Relaxed structures: P41212 Ti5Si4(001) on I4/mmm Ca4As2O(001)

1 cell of Ti5Si4(001) on 2 of Ca4As2O(001), with [010] along [1-10]; the film is strained by −4.1% and −4.1% in the plane and +2.1% along its normal. The learned potential PET-MAD placed the film on the substrate, for up to three pairs of terminations. DFT then relaxed up to 6 Å on each side of the interface, with the rest of the substrate held and the rest of the film rigid, and the same atoms of each slab alone.

The interface (12 As, 24 Ca, 6 O, 16 Si and 20 Ti atoms), relaxed in r2SCAN+rVV10:
78
Lattice="4.5304 4.5304 0 -4.5304 4.5304 0 0 0 48" pbc="T T F"
Ca 0.002 0.004 7.01
Ca 0.002 4.535 7.01
As 2.263 2.263 7.415
As 2.263 6.793 7.415
Ca -0.003 2.265 9.53
Ca -2.268 4.53 9.527
O -0.001 4.529 9.48
Ca 2.263 4.53 9.527
O 4.53 4.529 9.48
Ca -0.003 6.795 9.53
As -2.265 2.265 11.628
As 2.265 2.265 11.628
Ca 0 0 12.157
Ca 0 4.53 12.157
Ca -2.265 2.265 14.573
Ca 2.265 2.265 14.573
As 0 0 15.102
As 0 4.53 15.102
O -2.265 2.265 17.205
Ca 0 2.265 17.205
O 2.265 2.265 17.205
Ca -2.265 4.53 17.205
Ca 2.265 4.53 17.205
Ca 0 6.795 17.205
As 0 0 19.307
As 0 4.53 19.307
Ca -2.265 2.265 19.837
Ca 2.265 2.265 19.837
Ca 0 0 22.252
Ca 0 4.53 22.252
As -2.265 2.265 22.781
As 2.265 2.265 22.781
Ca 0.008 2.272 24.845
O -4.525 4.532 24.849
Ca -2.264 4.532 24.802
O -0.011 4.536 24.801
Ca -0.013 6.795 24.849
Ca 2.258 4.529 24.92
As -2.256 2.282 26.851
As 2.244 2.302 27.031
Ca -4.343 4.529 27.499
Ca -0.234 4.523 27.606
Ti 2.261 5.954 29.243
Ti 2.232 2.879 29.678
Si 0.273 7.232 29.903
Si -0.311 2.739 30.14
Ti -0.083 0.42 30.765
Ti -0.103 5.008 30.873
Si 2.201 4.654 31.519
Si -2.358 5.555 31.47
Ti -2.321 2.8 31.84
Ti -0.761 7.324 32.34
Ti 0.811 2.811 32.774
Si -3.715 4.606 33.129
Si 0.834 5.513 33.245
Ti -1.44 5.115 33.851
Ti 3.115 5.083 33.902
Si -1.04 2.822 34.52
Si 2.616 2.818 34.656
Ti 0.798 7.341 35.033
Ti 0.791 1.241 35.444
Ti 0.796 4.226 35.852
Si -1.903 4.215 36.217
Si 3.485 4.204 36.365
Ti -1.409 1.945 36.946
Ti -1.434 6.439 36.989
Si 0.829 6.051 37.635
Si 0.814 2.433 37.742
Ti -3.692 4.228 38.081
Ti -0.748 4.234 38.541
Ti 2.213 4.234 39.056
Si -2.292 2.35 39.302
Si -2.304 6.101 39.362
Ti -0.056 2.007 40.128
Ti -0.034 6.451 40.066
Si -0.289 8.75 40.695
Ti -2.293 4.207 40.941
Si 0.253 4.241 41.054

The strained slab of P41212 Ti5Si4(001) alone (16 Si and 20 Ti atoms), relaxed in r2SCAN+rVV10:
36
Lattice="4.5304 4.5304 0 -4.5304 4.5304 0 0 0 25.6" pbc="T T F"
Ti 2.189 5.789 6.905
Si 0.214 7.282 7.349
Ti 2.162 2.883 7.549
Si -0.393 2.784 7.58
Ti -0.099 0.466 8.315
Ti -0.111 5.039 8.412
Si -2.365 5.497 9.117
Si 2.195 4.713 9.182
Ti -2.367 2.811 9.351
Ti -0.792 7.337 9.918
Ti 0.798 2.824 10.379
Si -3.754 4.608 10.731
Si 0.794 5.533 10.848
Ti -1.474 5.126 11.475
Ti 3.083 5.108 11.529
Si -1.052 2.842 12.134
Si 2.6 2.833 12.26
Ti 0.775 7.355 12.642
Ti 0.769 1.255 13.053
Ti 0.773 4.24 13.461
Si -1.925 4.229 13.826
Si 3.463 4.218 13.974
Ti -1.432 1.959 14.555
Ti -1.456 6.454 14.598
Si 0.807 6.065 15.244
Si 0.792 2.448 15.351
Ti -3.714 4.242 15.69
Ti -0.77 4.248 16.15
Ti 2.19 4.248 16.665
Si -2.315 2.364 16.911
Si -2.326 6.115 16.971
Ti -0.078 2.021 17.737
Ti -0.056 6.465 17.675
Si 4.219 4.234 18.304
Ti -2.315 4.221 18.549
Si 0.231 4.255 18.663

The interface (12 As, 24 Ca, 6 O, 16 Si and 20 Ti atoms), relaxed in r2SCAN+rVV10:
78
Lattice="4.5304 4.5304 0 -4.5304 4.5304 0 0 0 48" pbc="T T F"
Ca 0.002 0.004 7.101
Ca 0.002 4.535 7.101
As 2.263 2.263 7.506
As 2.263 6.793 7.506
Ca -0.003 2.265 9.621
Ca -2.268 4.53 9.618
O -0.001 4.529 9.571
Ca 2.263 4.53 9.618
O 4.53 4.529 9.571
Ca -0.003 6.795 9.621
As -2.265 2.265 11.719
As 2.265 2.265 11.719
Ca 0 0 12.248
Ca 0 4.53 12.248
Ca -2.265 2.265 14.664
Ca 2.265 2.265 14.664
As 0 0 15.193
As 0 4.53 15.193
O -2.265 2.265 17.296
Ca 0 2.265 17.296
O 2.265 2.265 17.296
Ca -2.265 4.53 17.296
Ca 2.265 4.53 17.296
Ca 0 6.795 17.296
As 0 0 19.398
As 0 4.53 19.398
Ca -2.265 2.265 19.927
Ca 2.265 2.265 19.927
Ca 0 0 22.343
Ca 0 4.53 22.343
As -2.265 2.265 22.872
As 2.265 2.265 22.872
O 0.024 0.032 24.883
Ca -2.249 4.553 24.928
O 0.005 4.553 24.901
Ca 0 6.817 24.879
Ca 0.03 2.293 24.99
Ca 2.277 4.582 24.955
As -2.307 2.319 27.022
As 2.352 2.412 27.053
Ca 0.088 8.835 27.489
Ca -0.071 4.608 27.666
Si 0.378 1.843 29.251
Ti 2.379 6.45 29.625
Ti 2.376 3.34 29.741
Si 0.526 4.955 30.537
Ti -2.334 5.037 30.584
Si 4.087 4.912 30.817
Ti -0.001 7.177 31.422
Ti 0.021 2.732 31.533
Si -2.255 3.076 32.103
Si 2.303 2.345 32.231
Ti 2.287 4.97 32.626
Ti -0.691 4.96 32.979
Ti -3.633 4.977 33.414
Si 0.881 6.781 33.8
Si 0.9 3.148 33.94
Ti -1.368 2.755 34.528
Ti -1.343 7.26 34.588
Si 3.578 4.994 35.196
Si -1.834 4.985 35.335
Ti 0.885 4.985 35.705
Ti 0.88 7.952 36.108
Ti 0.879 1.867 36.526
Si -1.799 1.867 36.876
Si -0.987 6.39 37.014
Ti 3.207 4.135 37.645
Ti -1.347 4.083 37.692
Si 0.927 3.693 38.343
Si -3.613 4.593 38.445
Ti 0.906 6.394 38.645
Ti -0.627 1.88 39.219
Ti -2.155 6.417 39.56
Si -2.3 3.565 40.145
Si 2.248 4.676 40.075
Ti -0.008 4.035 40.732
Ti -0.019 8.798 40.791
Si -0.054 6.415 41.108

The strained slab of P41212 Ti5Si4(001) alone (16 Si and 20 Ti atoms), relaxed in r2SCAN+rVV10:
36
Lattice="4.5304 4.5304 0 -4.5304 4.5304 0 0 0 25.6" pbc="T T F"
Si 0.405 1.907 6.773
Ti -2.069 2.135 7.523
Ti 2.404 3.581 7.551
Si 0.534 5.148 8.176
Ti -2.232 5.24 8.291
Si -0.307 0.566 8.55
Ti 0.111 2.919 9.207
Ti 0.093 7.348 9.172
Si 2.383 2.534 9.948
Si -2.161 3.288 9.855
Ti 2.377 5.172 10.324
Ti -0.604 5.157 10.705
Ti -3.557 5.167 11.136
Si 0.968 6.967 11.536
Si 0.978 3.339 11.647
Ti -1.282 2.943 12.262
Ti -1.265 7.448 12.308
Si 3.657 5.181 12.922
Si -1.755 5.172 13.061
Ti 0.964 5.172 13.431
Ti -3.571 3.609 13.834
Ti 0.958 2.054 14.253
Si -1.72 2.054 14.602
Si -0.908 6.576 14.741
Ti -1.268 4.27 15.418
Ti 3.286 4.322 15.371
Si 1.006 3.88 16.07
Si -3.533 4.78 16.171
Ti 0.986 6.581 16.371
Ti -0.548 2.067 16.945
Ti -2.076 6.604 17.286
Si 2.327 4.862 17.801
Si -2.221 3.752 17.871
Ti 0.071 4.222 18.458
Ti 0.06 8.985 18.517
Si 0.025 6.602 18.834

The interface (12 As, 24 Ca, 6 O, 16 Si and 20 Ti atoms), relaxed in r2SCAN+rVV10:
78
Lattice="4.5304 4.5304 0 -4.5304 4.5304 0 0 0 48" pbc="T T F"
Ca 0.002 0.004 6.877
Ca 0.002 4.535 6.877
As 2.263 2.263 7.283
As 2.263 6.793 7.283
O -0.001 4.529 9.348
O 4.53 4.529 9.348
Ca -0.003 2.265 9.398
Ca -2.268 4.53 9.395
Ca 2.263 4.53 9.395
Ca -0.003 6.795 9.398
As -2.265 2.265 11.495
As 2.265 2.265 11.495
Ca 0 0 12.025
Ca 0 4.53 12.025
Ca -2.265 2.265 14.44
Ca 2.265 2.265 14.44
As 0 0 14.97
As 0 4.53 14.97
O -2.265 2.265 17.072
Ca 0 2.265 17.072
O 2.265 2.265 17.072
Ca -2.265 4.53 17.072
Ca 2.265 4.53 17.072
Ca 0 6.795 17.072
As 0 0 19.174
As 0 4.53 19.174
Ca -2.265 2.265 19.704
Ca 2.265 2.265 19.704
Ca 0 0 22.119
Ca 0 4.53 22.119
As -2.265 2.265 22.649
As 2.265 2.265 22.649
Ca -0.003 2.256 24.73
O -4.515 4.521 24.71
Ca -2.261 4.535 24.678
O -0.01 4.521 24.698
Ca 2.267 4.497 24.741
Ca 0.009 6.784 24.727
As 2.272 2.277 26.796
As 2.27 6.724 26.828
Ca -4.384 4.518 27.33
Ca -0.14 4.526 27.357
Si 2.266 3.649 29.212
Ti 2.289 6.312 29.423
Si -2.247 4.32 29.838
Ti -0.085 8.591 30.448
Ti 0.1 4.013 30.494
Si 0.434 6.298 31.136
Si -0.429 1.76 31.226
Ti -2.283 6.271 31.553
Ti 2.255 4.705 31.982
Ti -2.268 3.131 32.468
Si -0.468 7.67 32.79
Si 0.44 3.125 32.906
Ti 0.043 5.39 33.528
Ti 0.008 0.838 33.575
Si -2.251 4.993 34.18
Si 2.272 5.853 34.319
Ti 2.265 3.146 34.694
Ti 0.695 7.687 35.112
Ti -0.852 3.152 35.517
Si -0.861 5.851 35.893
Si 3.657 4.993 36.03
Ti -3.135 5.36 36.607
Ti 1.366 5.388 36.663
Si 0.982 3.124 37.285
Si -2.644 3.139 37.406
Ti -0.839 7.658 37.769
Ti -0.835 4.688 38.224
Ti -0.831 1.748 38.708
Si -2.724 6.242 38.95
Si 1.007 6.264 39.028
Ti 1.433 4.002 39.722
Ti -3.04 4.003 39.79
Si 3.719 4.316 40.468
Ti -0.912 6.28 40.603
Si -0.786 3.681 40.763
Ti 0.712 1.702 41.221

The strained slab of P41212 Ti5Si4(001) alone (16 Si and 20 Ti atoms), relaxed in r2SCAN+rVV10:
36
Lattice="4.5304 4.5304 0 -4.5304 4.5304 0 0 0 25.6" pbc="T T F"
Si 2.293 3.689 6.846
Ti 2.323 6.241 7.016
Si -2.219 4.238 7.23
Ti -0.017 8.558 7.807
Ti 0.09 3.985 7.864
Si 0.42 6.263 8.599
Si -0.357 1.722 8.684
Ti -2.252 6.283 8.857
Ti 2.282 4.703 9.416
Ti -2.241 3.087 9.904
Si -0.442 7.662 10.212
Si 0.47 3.114 10.33
Ti 0.041 0.823 11.025
Ti 0.065 5.375 10.973
Si -2.223 4.963 11.621
Si 2.297 5.828 11.76
Ti 2.295 3.124 12.116
Ti 0.718 7.664 12.55
Ti -0.829 3.129 12.955
Si -0.838 5.828 13.33
Si 3.681 4.97 13.468
Ti -3.112 5.337 14.045
Ti 1.389 5.365 14.101
Si 1.006 3.101 14.723
Si -2.62 3.116 14.844
Ti -0.816 7.635 15.206
Ti -0.811 4.665 15.662
Ti -0.807 1.725 16.146
Si -2.7 6.219 16.388
Si 1.031 6.241 16.465
Ti -3.017 3.98 17.228
Ti 1.457 3.979 17.16
Si 3.742 4.293 17.906
Ti -0.888 6.257 18.041
Si -0.763 3.658 18.201
Ti 0.735 1.68 18.659
